Relaxed structures from a DFT study of gaseous TiOF; name: fluorooxotitanium

They can include metastable forms and fragments. An ion may have rearranged or come apart. Learned potentials proposed many of the starting structures.

The neutral form of TiOF (1 F, 1 O and 1 Ti atoms, doublet), relaxed in ωB97X-D3(BJ):
3
pbc="F F F"
Ti 0.125 0.394 0.197
O -1.394 0.177 0.719
F 1.269 -0.571 -0.916

The cation of TiOF (1 F, 1 O and 1 Ti atoms, charge +1, singlet), relaxed in ωB97X-D3(BJ):
3
pbc="F F F"
Ti 0.216 0.551 0.231
O -1.202 0.044 0.567
F 0.987 -0.595 -0.798

The anion of TiOF (1 F, 1 O and 1 Ti atoms, charge -1, triplet), relaxed in ωB97X-D3(BJ):
3
pbc="F F F"
Ti 0.159 0.473 0.203
O -1.39 0.158 0.709
F 1.23 -0.631 -0.911
